Relaxed structures from a DFT study of these cases:
- SnCl4 adsorbed on methylated amorphous SiO2 (a model of SiOCH), with 2.8 Si-CH3 and 1.4 OH per nm²
- the reaction O-H* + SnCl4 → O-SnCl3* + HCl on methylated amorphous SiO2 (a model of SiOCH), with 2.8 Si-CH3 and 1.4 OH per nm²

They can include metastable forms and reference structures, such as a clean host or a free molecule. Learned potentials proposed many of the starting structures, and made any amorphous part.

A slab (C4Cl4H20O56Si29Sn), relaxed in r2SCAN+rVV10 with the first 34 atoms held:
114
Lattice="12.0481 0 0 -0.1842 12.0409 0 0 0 30" pbc="T T F"
H 6.495 8.504 6
H 1.397 2.37 6.221
H 5.891 4.253 6.189
H 11.44 11.547 6.236
O 0.269 11.59 6.618
O 0.771 2.226 6.933
O 8.161 3.645 7.092
H 10.634 4.226 7.212
Si 6.606 3.958 7.436
Si 6.571 8.685 7.449
Si 0.771 0.764 7.654
O 7.192 10.182 7.744
H 2.94 4.14 7.884
Si 9.444 3.98 8.027
O 5.941 2.668 8.148
O 7.549 7.546 8.092
O 5.076 8.57 8.086
O 2.237 0.405 8.21
O 6.488 5.182 8.481
O 9.145 0.083 8.704
O 11.695 0.874 8.784
O 9.067 5.368 8.81
O 3.884 10.753 8.875
O 9.703 2.679 8.951
Si 7.654 6.183 8.968
Si 7.948 10.878 9
Si 3.326 0.06 9.346
Si 10.2 1.178 9.301
Si 4.285 9.267 9.312
O 8.806 9.659 9.647
O 2.968 8.441 9.835
O 6.863 11.426 10.101
O 5.329 9.28 10.562
O 2.308 11.819 10.685
Si 3.01 4.299 9.328
O 3.012 5.894 9.456
O 4.473 1.163 9.661
Si 5.36 2.516 9.664
O 4.377 3.744 9.99
O 1.794 3.601 10.144
O 7.319 6.461 10.518
Si 2.853 7.02 10.574
O 6.541 2.633 10.787
O 10.322 1.093 10.906
Si 9.198 9.494 11.22
O 1.409 6.784 11.279
O 11.732 3.259 11.55
O 10.661 10.067 11.522
O 4.145 7.021 11.569
Si 1.306 3.313 11.665
O 9.026 7.978 11.721
Si 7.08 11.473 11.715
Si 10.463 2.344 11.923
O 9.034 3.161 11.871
Si 4.977 8.389 11.914
Si 7.566 2.423 12.023
Si 7.688 7.09 11.954
Si 2.014 0.288 12.137
O 7.919 0.856 12.067
O 8.166 10.36 12.102
O 1.978 1.924 12.199
O 0.321 11.836 12.365
O 6.418 7.957 12.514
O 1.699 4.572 12.638
Si 1.16 6.117 12.745
O 5.848 11.269 12.737
Si 11.429 10.624 12.829
O 3.989 9.223 12.874
O 8.025 5.962 13.035
O 2.756 11.585 13.233
O 11.699 6.107 13.346
O 0.227 9.356 13.346
O 10.741 1.834 13.424
O 7.022 2.793 13.505
O 1.925 7.177 13.724
H 9.193 3.878 13.752
Si 3.358 10.258 13.954
O 10.424 11.288 13.952
Si 1.125 8.465 14.369
Si 5.94 11.265 14.405
Si 10.238 0.737 14.489
O 9.125 4.248 14.642
Si 8.498 5.763 14.584
H 7.061 9.16 14.737
H 8.272 10.43 14.729
O 8.7 1.065 14.816
O 6.156 0.76 14.892
Si 7.288 1.911 14.884
Si 11.317 6.432 14.936
O 2.266 9.484 14.874
O 9.728 6.767 14.972
O 4.525 10.701 14.952
C 7.268 10.181 15.062
H 6.214 5.498 15.425
O 0.077 7.794 15.402
Cl 1.955 1.672 15.495
H 11.484 4.09 15.649
C 7.09 6.077 15.718
H 6.823 7.135 15.669
O 11.02 0.967 15.927
H 0.9 5.003 16.045
C 11.856 5.046 16.017
H 7.24 10.204 16.154
H 10.549 1.563 16.526
C 7.117 2.802 16.476
H 6.186 3.367 16.508
H 7.944 3.469 16.701
H 7.332 5.848 16.756
H 11.507 5.184 17.042
Cl 0.044 10.479 17.139
Sn 1 0.603 17.307
H 7.054 2.038 17.255
Cl 11.732 2.005 18.63
Cl 2.868 0.327 18.667

A slab (C4Cl4H20O56Si29Sn), relaxed in r2SCAN+rVV10 with the first 34 atoms held:
114
Lattice="12.0481 0 0 -0.1842 12.0409 0 0 0 30" pbc="T T F"
H 6.495 8.504 6
H 1.397 2.37 6.221
H 5.891 4.253 6.189
H 11.44 11.547 6.236
O 0.269 11.59 6.618
O 0.771 2.226 6.933
O 8.161 3.645 7.092
H 10.634 4.226 7.212
Si 6.606 3.958 7.436
Si 6.571 8.685 7.449
Si 0.771 0.764 7.654
O 7.192 10.182 7.744
H 2.94 4.14 7.884
Si 9.444 3.98 8.027
O 5.941 2.668 8.148
O 7.549 7.546 8.092
O 5.076 8.57 8.086
O 2.237 0.405 8.21
O 6.488 5.182 8.481
O 9.145 0.083 8.704
O 11.695 0.874 8.784
O 9.067 5.368 8.81
O 3.884 10.753 8.875
O 9.703 2.679 8.951
Si 7.654 6.183 8.968
Si 7.948 10.878 9
Si 3.326 0.06 9.346
Si 10.2 1.178 9.301
Si 4.285 9.267 9.312
O 8.806 9.659 9.647
O 2.968 8.441 9.835
O 6.863 11.426 10.101
O 5.329 9.28 10.562
O 2.308 11.819 10.685
Si 3.016 4.302 9.329
O 3.021 5.896 9.469
O 4.475 1.162 9.662
Si 5.367 2.514 9.671
O 4.381 3.742 9.991
O 1.795 3.609 10.142
O 7.305 6.465 10.515
Si 2.851 7.024 10.582
O 6.536 2.63 10.813
O 10.327 1.088 10.904
Si 9.199 9.481 11.213
O 1.408 6.788 11.29
O 11.724 3.264 11.538
O 10.678 10.028 11.475
O 4.133 7.037 11.589
Si 1.295 3.319 11.657
O 9.019 7.968 11.72
Si 7.092 11.471 11.716
Si 10.47 2.333 11.929
O 9.044 3.156 11.875
Si 4.971 8.404 11.92
Si 7.58 2.414 12.039
Si 7.674 7.091 11.951
Si 2.001 0.297 12.128
O 7.939 0.85 12.055
O 8.173 10.352 12.098
O 1.968 1.931 12.192
O 0.308 11.839 12.326
O 6.411 7.966 12.517
O 1.686 4.57 12.642
Si 1.156 6.116 12.754
Si 11.442 10.601 12.774
O 5.864 11.286 12.75
O 3.991 9.259 12.873
O 7.998 5.959 13.03
O 0.295 9.356 13.265
O 2.724 11.615 13.258
O 10.773 1.816 13.419
O 11.696 6.126 13.357
O 7.078 2.757 13.543
H 9.227 3.9 13.725
O 1.933 7.162 13.743
O 10.416 11.222 13.889
Si 3.353 10.286 13.956
Si 1.14 8.475 14.336
Si 5.957 11.264 14.418
Si 10.33 0.689 14.489
O 9.186 4.284 14.611
Si 8.502 5.77 14.569
H 7.031 9.118 14.706
H 8.258 10.377 14.731
O 8.784 1 14.816
O 6.232 0.74 14.949
Si 7.395 1.868 14.915
Si 11.294 6.492 14.934
O 9.702 6.819 14.946
O 2.272 9.489 14.873
O 4.514 10.748 14.954
C 7.251 10.128 15.055
Cl 2.393 2.407 15.313
H 6.237 5.432 15.428
O 0.05 7.872 15.368
C 7.098 6.033 15.722
H 6.801 7.084 15.69
O 11.237 0.874 15.822
H 11.442 4.184 15.785
H 0.87 5.113 16.105
C 11.827 5.159 16.08
H 7.216 10.13 16.147
H 11.569 0.071 16.237
C 7.3 2.766 16.508
H 6.38 3.345 16.592
H 8.155 3.412 16.684
H 7.357 5.795 16.754
H 11.489 5.371 17.097
H 7.273 2.001 17.288
Sn 2.185 1.511 17.407
Cl 1.341 11.339 17.364
Cl 4.245 1.569 18.428
Cl 0.699 2.7 18.689

A slab (C4Cl4H20O56Si29Sn), relaxed in r2SCAN+rVV10 with the first 34 atoms held:
114
Lattice="12.0481 0 0 -0.1842 12.0409 0 0 0 30" pbc="T T F"
H 6.495 8.504 6
H 1.397 2.37 6.221
H 5.891 4.253 6.189
H 11.44 11.547 6.236
O 0.269 11.59 6.618
O 0.771 2.226 6.933
O 8.161 3.645 7.092
H 10.634 4.226 7.212
Si 6.606 3.958 7.436
Si 6.571 8.685 7.449
Si 0.771 0.764 7.654
O 7.192 10.182 7.744
H 2.94 4.14 7.884
Si 9.444 3.98 8.027
O 5.941 2.668 8.148
O 7.549 7.546 8.092
O 5.076 8.57 8.086
O 2.237 0.405 8.21
O 6.488 5.182 8.481
O 9.145 0.083 8.704
O 11.695 0.874 8.784
O 9.067 5.368 8.81
O 3.884 10.753 8.875
O 9.703 2.679 8.951
Si 7.654 6.183 8.968
Si 7.948 10.878 9
Si 3.326 0.06 9.346
Si 10.2 1.178 9.301
Si 4.285 9.267 9.312
O 8.806 9.659 9.647
O 2.968 8.441 9.835
O 6.863 11.426 10.101
O 5.329 9.28 10.562
O 2.308 11.819 10.685
Si 3.01 4.3 9.328
O 3.012 5.895 9.456
O 4.473 1.163 9.661
Si 5.36 2.516 9.664
O 4.377 3.745 9.99
O 1.795 3.603 10.147
O 7.318 6.461 10.518
Si 2.853 7.02 10.574
O 6.54 2.633 10.789
O 10.323 1.092 10.906
Si 9.198 9.493 11.22
O 1.411 6.784 11.282
O 10.663 10.063 11.521
O 11.732 3.259 11.552
O 4.145 7.022 11.57
Si 1.307 3.313 11.667
O 9.025 7.978 11.721
Si 7.081 11.473 11.715
Si 10.463 2.343 11.923
O 9.034 3.161 11.871
Si 4.977 8.39 11.914
Si 7.567 2.424 12.024
Si 7.687 7.09 11.954
Si 2.013 0.288 12.137
O 7.919 0.857 12.066
O 8.167 10.361 12.102
O 1.979 1.924 12.2
O 0.321 11.836 12.363
O 6.417 7.958 12.515
O 1.698 4.571 12.642
Si 1.162 6.117 12.748
O 5.849 11.27 12.737
Si 11.431 10.621 12.827
O 3.988 9.224 12.873
O 8.023 5.962 13.036
O 2.756 11.586 13.233
O 11.701 6.11 13.349
O 0.233 9.356 13.343
O 10.741 1.831 13.423
O 7.025 2.793 13.507
O 1.927 7.177 13.727
H 9.195 3.881 13.752
O 10.425 11.283 13.949
Si 3.358 10.259 13.953
Si 1.127 8.466 14.369
Si 5.941 11.265 14.405
Si 10.24 0.733 14.488
O 9.13 4.252 14.642
Si 8.499 5.766 14.584
H 7.056 9.157 14.731
H 8.271 10.424 14.732
O 8.701 1.058 14.812
O 6.157 0.759 14.893
Si 7.292 1.908 14.884
Si 11.316 6.437 14.939
O 2.267 9.486 14.876
O 9.726 6.773 14.97
O 4.526 10.701 14.951
C 7.266 10.176 15.06
H 6.214 5.504 15.425
O 0.079 7.799 15.403
Cl 1.96 1.671 15.491
H 11.485 4.096 15.651
C 7.092 6.077 15.722
H 6.829 7.136 15.682
O 11.021 0.962 15.925
C 11.849 5.053 16.024
H 0.891 5.013 16.069
H 7.233 10.195 16.152
H 10.543 1.549 16.527
C 7.135 2.797 16.479
H 6.212 3.376 16.518
H 7.973 3.45 16.702
H 7.333 5.838 16.758
H 11.484 5.188 17.044
Cl 0.076 10.498 17.176
Sn 1.013 0.628 17.322
H 7.064 2.032 17.257
Cl 11.719 2.032 18.617
Cl 2.872 0.402 18.7

A slab (C4Cl4H20O56Si29Sn), relaxed in r2SCAN+rVV10 with the first 34 atoms held:
114
Lattice="12.0481 0 0 -0.1842 12.0409 0 0 0 30" pbc="T T F"
H 6.495 8.504 6
H 1.397 2.37 6.221
H 5.891 4.253 6.189
H 11.44 11.547 6.236
O 0.269 11.59 6.618
O 0.771 2.226 6.933
O 8.161 3.645 7.092
H 10.634 4.226 7.212
Si 6.606 3.958 7.436
Si 6.571 8.685 7.449
Si 0.771 0.764 7.654
O 7.192 10.182 7.744
H 2.94 4.14 7.884
Si 9.444 3.98 8.027
O 5.941 2.668 8.148
O 7.549 7.546 8.092
O 5.076 8.57 8.086
O 2.237 0.405 8.21
O 6.488 5.182 8.481
O 9.145 0.083 8.704
O 11.695 0.874 8.784
O 9.067 5.368 8.81
O 3.884 10.753 8.875
O 9.703 2.679 8.951
Si 7.654 6.183 8.968
Si 7.948 10.878 9
Si 3.326 0.06 9.346
Si 10.2 1.178 9.301
Si 4.285 9.267 9.312
O 8.806 9.659 9.647
O 2.968 8.441 9.835
O 6.863 11.426 10.101
O 5.329 9.28 10.562
O 2.308 11.819 10.685
Si 3.021 4.3 9.33
O 3.012 5.893 9.474
O 4.47 1.165 9.662
Si 5.368 2.513 9.672
O 4.391 3.749 9.99
O 1.811 3.591 10.147
O 7.308 6.46 10.517
Si 2.846 7.025 10.585
O 6.53 2.61 10.823
O 10.333 1.094 10.902
Si 9.202 9.476 11.211
O 1.403 6.791 11.292
O 11.727 3.281 11.528
O 10.682 10.023 11.472
O 4.131 7.037 11.588
Si 1.301 3.322 11.662
O 9.02 7.963 11.717
Si 7.096 11.466 11.716
Si 10.464 2.357 11.902
O 9.033 3.164 11.851
Si 4.966 8.405 11.922
Si 7.582 2.403 12.044
Si 7.673 7.089 11.955
Si 2.006 0.293 12.132
O 7.955 0.84 12.068
O 8.177 10.347 12.095
O 1.949 1.928 12.219
O 0.317 11.827 12.343
O 6.408 7.966 12.514
O 1.693 4.575 12.641
O 5.866 11.277 12.744
Si 1.159 6.123 12.76
Si 11.433 10.595 12.779
O 3.978 9.26 12.869
O 7.999 5.967 13.044
O 0.256 9.348 13.304
O 2.736 11.626 13.263
O 10.756 1.836 13.394
O 11.705 6.113 13.375
O 7.103 2.742 13.555
H 9.2 3.903 13.74
O 1.935 7.18 13.737
O 10.387 11.251 13.857
Si 3.353 10.287 13.963
Si 1.134 8.477 14.36
Si 5.969 11.24 14.413
Si 10.311 0.705 14.452
O 9.168 4.284 14.627
Si 8.503 5.78 14.587
H 7.053 9.097 14.664
H 8.273 10.36 14.738
O 6.258 0.716 14.941
O 8.81 1.017 14.903
Si 7.393 1.865 14.941
O 2.259 9.508 14.879
O 4.528 10.728 14.95
Si 11.305 6.472 14.957
O 9.716 6.812 14.958
C 7.261 10.101 15.037
O 0.073 7.84 15.396
H 0.162 1.203 15.543
H 6.239 5.465 15.464
C 7.107 6.062 15.745
H 6.817 7.114 15.708
O 11.306 0.935 15.753
H 11.361 4.172 15.83
H 0.86 5.015 16.072
C 11.82 5.123 16.095
H 7.214 10.08 16.129
C 7.229 2.779 16.517
H 6.297 3.344 16.555
H 8.065 3.442 16.717
H 7.373 5.83 16.777
H 11.54 5.364 17.123
Cl 10.211 10.377 17.161
Cl 1.732 0.419 17.272
H 7.19 2.027 17.309
Sn 11.6 0.098 18.047
Cl 10.393 2.014 18.51
Cl 11.871 11.343 20.182

A slab (C4Cl4H20O56Si29Sn), relaxed in r2SCAN+rVV10 with the first 34 atoms held:
114
Lattice="12.0481 0 0 -0.1842 12.0409 0 0 0 30" pbc="T T F"
H 6.495 8.504 6
H 1.397 2.37 6.221
H 5.891 4.253 6.189
H 11.44 11.547 6.236
O 0.269 11.59 6.618
O 0.771 2.226 6.933
O 8.161 3.645 7.092
H 10.634 4.226 7.212
Si 6.606 3.958 7.436
Si 6.571 8.685 7.449
Si 0.771 0.764 7.654
O 7.192 10.182 7.744
H 2.94 4.14 7.884
Si 9.444 3.98 8.027
O 5.941 2.668 8.148
O 7.549 7.546 8.092
O 5.076 8.57 8.086
O 2.237 0.405 8.21
O 6.488 5.182 8.481
O 9.145 0.083 8.704
O 11.695 0.874 8.784
O 9.067 5.368 8.81
O 3.884 10.753 8.875
O 9.703 2.679 8.951
Si 7.654 6.183 8.968
Si 7.948 10.878 9
Si 3.326 0.06 9.346
Si 10.2 1.178 9.301
Si 4.285 9.267 9.312
O 8.806 9.659 9.647
O 2.968 8.441 9.835
O 6.863 11.426 10.101
O 5.329 9.28 10.562
O 2.308 11.819 10.685
Si 3.021 4.3 9.33
O 3.012 5.894 9.473
O 4.47 1.165 9.661
Si 5.368 2.513 9.672
O 4.391 3.749 9.989
O 1.811 3.592 10.148
O 7.309 6.459 10.518
Si 2.846 7.025 10.585
O 6.529 2.61 10.823
O 10.332 1.094 10.901
Si 9.202 9.476 11.211
O 1.403 6.79 11.292
O 11.727 3.281 11.527
O 10.683 10.024 11.471
O 4.131 7.037 11.589
Si 1.3 3.323 11.662
O 9.02 7.964 11.717
Si 7.096 11.466 11.716
O 9.032 3.165 11.849
Si 10.463 2.358 11.901
Si 4.967 8.405 11.922
Si 7.581 2.404 12.044
Si 7.674 7.088 11.955
Si 2.006 0.294 12.132
O 7.954 0.841 12.069
O 8.178 10.348 12.095
O 1.949 1.929 12.219
O 0.317 11.828 12.343
O 6.408 7.965 12.514
O 1.691 4.575 12.642
O 5.867 11.276 12.744
Si 1.159 6.124 12.76
Si 11.433 10.596 12.778
O 3.979 9.26 12.869
O 8 5.967 13.044
O 0.257 9.349 13.304
O 2.736 11.626 13.263
O 10.755 1.837 13.392
O 11.706 6.112 13.375
O 7.104 2.744 13.555
H 9.202 3.902 13.742
O 1.935 7.18 13.738
O 10.386 11.252 13.855
Si 3.354 10.288 13.963
Si 1.134 8.477 14.36
Si 5.971 11.239 14.413
Si 10.31 0.707 14.45
O 9.17 4.283 14.629
Si 8.503 5.78 14.588
H 7.057 9.097 14.662
H 8.275 10.363 14.741
O 6.259 0.715 14.94
O 8.811 1.019 14.904
Si 7.393 1.866 14.942
O 2.259 9.508 14.878
O 4.529 10.728 14.95
Si 11.305 6.473 14.957
O 9.716 6.813 14.96
C 7.263 10.1 15.038
O 0.074 7.84 15.396
H 0.167 1.199 15.531
H 6.242 5.453 15.468
O 11.311 0.936 15.748
C 7.106 6.059 15.744
H 6.807 7.108 15.7
H 11.365 4.173 15.828
H 0.863 5.017 16.065
C 11.824 5.124 16.092
H 7.213 10.077 16.129
C 7.226 2.777 16.519
H 6.285 3.326 16.562
H 8.052 3.453 16.715
H 7.373 5.838 16.778
H 11.548 5.363 17.121
Cl 1.749 0.426 17.243
Cl 10.22 10.389 17.176
H 7.203 2.023 17.31
Sn 11.621 0.115 18.038
Cl 10.419 2.033 18.503
Cl -0.132 11.372 20.172

A slab (C4Cl4H20O56Si29Sn), relaxed in r2SCAN+rVV10 with the first 34 atoms held:
114
Lattice="12.0481 0 0 -0.1842 12.0409 0 0 0 30" pbc="T T F"
H 6.495 8.504 6
H 1.397 2.37 6.221
H 5.891 4.253 6.189
H 11.44 11.547 6.236
O 0.269 11.59 6.618
O 0.771 2.226 6.933
O 8.161 3.645 7.092
H 10.634 4.226 7.212
Si 6.606 3.958 7.436
Si 6.571 8.685 7.449
Si 0.771 0.764 7.654
O 7.192 10.182 7.744
H 2.94 4.14 7.884
Si 9.444 3.98 8.027
O 5.941 2.668 8.148
O 7.549 7.546 8.092
O 5.076 8.57 8.086
O 2.237 0.405 8.21
O 6.488 5.182 8.481
O 9.145 0.083 8.704
O 11.695 0.874 8.784
O 9.067 5.368 8.81
O 3.884 10.753 8.875
O 9.703 2.679 8.951
Si 7.654 6.183 8.968
Si 7.948 10.878 9
Si 3.326 0.06 9.346
Si 10.2 1.178 9.301
Si 4.285 9.267 9.312
O 8.806 9.659 9.647
O 2.968 8.441 9.835
O 6.863 11.426 10.101
O 5.329 9.28 10.562
O 2.308 11.819 10.685
Si 3.016 4.301 9.329
O 3.02 5.895 9.47
O 4.475 1.162 9.663
Si 5.367 2.514 9.671
O 4.381 3.742 9.991
O 1.795 3.608 10.143
O 7.305 6.466 10.515
Si 2.851 7.024 10.582
O 6.536 2.63 10.813
O 10.326 1.087 10.904
Si 9.199 9.481 11.213
O 1.409 6.787 11.291
O 11.725 3.262 11.539
O 10.679 10.027 11.475
O 4.133 7.037 11.589
Si 1.296 3.318 11.658
O 9.019 7.968 11.72
Si 7.092 11.471 11.716
Si 10.469 2.332 11.93
O 9.044 3.156 11.874
Si 4.972 8.403 11.92
Si 7.58 2.414 12.039
Si 7.674 7.091 11.951
Si 2.001 0.296 12.128
O 7.939 0.85 12.055
O 8.174 10.353 12.098
O 1.968 1.93 12.194
O 0.308 11.839 12.326
O 6.412 7.967 12.517
O 1.687 4.569 12.642
Si 1.157 6.116 12.754
Si 11.443 10.599 12.775
O 5.864 11.285 12.751
O 3.992 9.258 12.876
O 7.998 5.959 13.03
O 0.296 9.355 13.266
O 2.724 11.614 13.258
O 10.773 1.814 13.418
O 11.698 6.126 13.357
O 7.079 2.758 13.543
H 9.224 3.901 13.723
O 1.934 7.161 13.744
O 10.416 11.22 13.889
Si 3.353 10.286 13.956
Si 1.141 8.474 14.337
Si 5.957 11.265 14.418
Si 10.33 0.687 14.489
O 9.187 4.285 14.609
Si 8.504 5.771 14.569
H 7.023 9.117 14.719
H 8.256 10.37 14.723
O 8.784 0.998 14.816
O 6.231 0.742 14.948
Si 7.395 1.868 14.914
Si 11.295 6.491 14.934
O 9.703 6.819 14.946
O 2.274 9.487 14.874
O 4.514 10.749 14.955
C 7.25 10.129 15.057
Cl 2.425 2.414 15.319
H 6.239 5.435 15.428
O 0.053 7.87 15.369
C 7.1 6.036 15.722
H 6.803 7.086 15.688
O 11.236 0.873 15.822
H 11.441 4.184 15.786
H 0.872 5.109 16.103
C 11.828 5.158 16.08
H 7.225 10.141 16.149
H 11.59 0.075 16.227
C 7.303 2.769 16.506
H 6.384 3.35 16.59
H 8.16 3.413 16.679
H 7.359 5.798 16.754
H 11.492 5.371 17.097
H 7.275 2.006 17.288
Sn 2.22 1.52 17.414
Cl 1.363 11.352 17.362
Cl 4.278 1.567 18.441
Cl 0.736 2.712 18.695

A slab (C4Cl3H19O56Si29Sn), relaxed in r2SCAN+rVV10 with the first 34 atoms held:
112
Lattice="12.0481 0 0 -0.1842 12.0409 0 0 0 30" pbc="T T F"
H 6.495 8.504 6
H 1.397 2.37 6.221
H 5.891 4.253 6.189
H 11.44 11.547 6.236
O 0.269 11.59 6.618
O 0.771 2.226 6.933
O 8.161 3.645 7.092
H 10.634 4.226 7.212
Si 6.606 3.958 7.436
Si 6.571 8.685 7.449
Si 0.771 0.764 7.654
O 7.192 10.182 7.744
H 2.94 4.14 7.884
Si 9.444 3.98 8.027
O 5.941 2.668 8.148
O 7.549 7.546 8.092
O 5.076 8.57 8.086
O 2.237 0.405 8.21
O 6.488 5.182 8.481
O 9.145 0.083 8.704
O 11.695 0.874 8.784
O 9.067 5.368 8.81
O 3.884 10.753 8.875
O 9.703 2.679 8.951
Si 7.654 6.183 8.968
Si 7.948 10.878 9
Si 3.326 0.06 9.346
Si 10.2 1.178 9.301
Si 4.285 9.267 9.312
O 8.806 9.659 9.647
O 2.968 8.441 9.835
O 6.863 11.426 10.101
O 5.329 9.28 10.562
O 2.308 11.819 10.685
Si 3.017 4.299 9.33
O 3.009 5.893 9.471
O 4.472 1.165 9.662
Si 5.366 2.515 9.67
O 4.386 3.747 9.989
O 1.805 3.594 10.148
O 7.307 6.461 10.517
Si 2.847 7.024 10.582
O 6.534 2.623 10.813
O 10.327 1.09 10.903
Si 9.2 9.48 11.213
O 1.405 6.794 11.292
O 11.727 3.271 11.531
O 10.679 10.026 11.481
O 4.133 7.033 11.584
Si 1.299 3.317 11.663
O 9.018 7.966 11.719
Si 7.093 11.468 11.715
Si 10.467 2.344 11.916
O 9.037 3.159 11.866
Si 4.968 8.402 11.919
Si 7.579 2.41 12.038
Si 7.674 7.089 11.953
Si 2.004 0.293 12.132
O 7.941 0.845 12.062
O 8.174 10.35 12.097
O 1.959 1.927 12.212
O 0.313 11.828 12.332
O 6.408 7.963 12.515
O 1.688 4.575 12.64
O 5.863 11.275 12.744
Si 1.157 6.121 12.755
Si 11.435 10.601 12.785
O 3.979 9.252 12.868
O 8.003 5.963 13.038
O 0.268 9.352 13.298
O 2.733 11.616 13.261
O 10.767 1.827 13.405
O 11.699 6.12 13.363
O 7.077 2.751 13.543
H 9.213 3.892 13.741
O 1.93 7.17 13.743
O 10.402 11.242 13.883
Si 3.352 10.281 13.959
Si 1.134 8.475 14.355
Si 5.964 11.243 14.411
Si 10.325 0.708 14.477
O 9.166 4.276 14.627
Si 8.501 5.771 14.579
H 7.069 9.109 14.641
O 8.786 1.011 14.841
H 8.274 10.383 14.754
O 6.237 0.72 14.94
Si 7.383 1.862 14.915
Si 11.303 6.473 14.945
O 2.265 9.497 14.881
O 4.528 10.718 14.95
O 9.713 6.804 14.961
C 7.262 10.107 15.037
H 6.231 5.464 15.439
O 0.063 7.846 15.39
C 7.101 6.053 15.732
H 6.818 7.107 15.701
O 11.265 0.914 15.777
H 11.419 4.158 15.772
H 0.876 5.048 16.075
C 11.833 5.12 16.072
H 7.198 10.064 16.126
C 7.249 2.765 16.504
H 6.334 3.354 16.554
H 8.101 3.41 16.701
H 7.357 5.81 16.763
H 11.518 5.33 17.097
H 7.193 2.006 17.289
Sn 11.301 0.282 17.595
Cl 0.649 10.676 17.74
Cl 9.041 11.528 18.187
Cl 11.855 2.085 18.898

A slab (C4Cl4H20O56Si29Sn), relaxed in r2SCAN+rVV10 with the first 34 atoms held:
114
Lattice="12.0481 0 0 -0.1842 12.0409 0 0 0 30" pbc="T T F"
H 6.495 8.504 6
H 1.397 2.37 6.221
H 5.891 4.253 6.189
H 11.44 11.547 6.236
O 0.269 11.59 6.618
O 0.771 2.226 6.933
O 8.161 3.645 7.092
H 10.634 4.226 7.212
Si 6.606 3.958 7.436
Si 6.571 8.685 7.449
Si 0.771 0.764 7.654
O 7.192 10.182 7.744
H 2.94 4.14 7.884
Si 9.444 3.98 8.027
O 5.941 2.668 8.148
O 7.549 7.546 8.092
O 5.076 8.57 8.086
O 2.237 0.405 8.21
O 6.488 5.182 8.481
O 9.145 0.083 8.704
O 11.695 0.874 8.784
O 9.067 5.368 8.81
O 3.884 10.753 8.875
O 9.703 2.679 8.951
Si 7.654 6.183 8.968
Si 7.948 10.878 9
Si 3.326 0.06 9.346
Si 10.2 1.178 9.301
Si 4.285 9.267 9.312
O 8.806 9.659 9.647
O 2.968 8.441 9.835
O 6.863 11.426 10.101
O 5.329 9.28 10.562
O 2.308 11.819 10.685
Si 3.01 4.298 9.329
O 3.01 5.893 9.458
O 4.473 1.163 9.661
Si 5.361 2.516 9.664
O 4.378 3.745 9.99
O 1.796 3.597 10.147
O 7.318 6.461 10.518
Si 2.853 7.02 10.575
O 6.541 2.634 10.788
O 10.325 1.093 10.906
Si 9.198 9.493 11.219
O 1.41 6.785 11.282
O 10.664 10.062 11.519
O 11.734 3.259 11.555
O 4.146 7.021 11.569
Si 1.309 3.312 11.668
O 9.026 7.977 11.721
Si 7.081 11.473 11.715
Si 10.465 2.343 11.924
O 9.036 3.161 11.872
Si 4.977 8.39 11.915
Si 7.568 2.423 12.023
Si 7.688 7.09 11.954
Si 2.015 0.287 12.138
O 7.922 0.857 12.062
O 8.168 10.361 12.102
O 1.978 1.923 12.204
O 0.323 11.832 12.365
O 6.418 7.958 12.515
O 1.704 4.572 12.638
Si 1.165 6.116 12.747
O 5.851 11.273 12.739
Si 11.432 10.617 12.826
O 3.989 9.223 12.875
O 8.026 5.962 13.034
O 2.759 11.586 13.233
O 11.704 6.105 13.348
O 0.232 9.35 13.342
O 10.743 1.828 13.423
O 7.024 2.791 13.505
H 9.199 3.88 13.742
O 1.93 7.175 13.727
O 10.425 11.278 13.948
Si 3.359 10.258 13.955
Si 1.128 8.463 14.369
Si 5.941 11.268 14.408
Si 10.237 0.728 14.484
O 9.136 4.249 14.634
Si 8.502 5.761 14.582
H 7.053 9.16 14.745
H 8.272 10.424 14.731
O 8.698 1.051 14.803
O 6.153 0.762 14.899
Si 7.292 1.906 14.883
Si 11.319 6.43 14.938
O 2.265 9.487 14.877
O 9.731 6.767 14.971
O 4.527 10.7 14.952
C 7.267 10.182 15.065
H 6.22 5.49 15.424
O 0.081 7.792 15.403
Cl 1.98 1.587 15.57
H 11.501 4.087 15.648
C 7.095 6.07 15.719
H 6.826 7.127 15.673
O 11.013 0.959 15.924
C 11.857 5.046 16.023
H 0.901 5.014 16.067
H 7.238 10.209 16.157
H 10.55 1.574 16.509
C 7.153 2.798 16.477
H 6.234 3.381 16.524
H 7.996 3.448 16.693
H 7.337 5.839 16.756
H 11.492 5.179 17.043
Cl -0.029 10.445 17.162
H 7.088 2.032 17.255
Sn 0.944 0.559 17.361
Cl 11.659 1.997 18.63
Cl 2.742 0.261 18.807
